Relaxed crystal structures

NaPd2AuSi2 (Imma), relaxed in r2SCAN:
{"group": "Imma", "cell": {"a": 7.155, "b": 9.996, "c": 5.731}, "sites": [["Na", "4e", 0, 0.25, 0.7231], ["Pd", "8f", 0.3009, 0, 0], ["Au", "4c", 0.25, 0.25, 0.25], ["Si", "8h", 0, 0.0694, 0.1808]]}

Nb2Pd (I4/mmm), relaxed in r2SCAN:
{"group": "I4/mmm", "cell": {"a": 3.348, "c": 9.215}, "sites": [["Pd", "2a", 0, 0, 0], ["Nb", "4e", 0, 0, 0.3323]]}
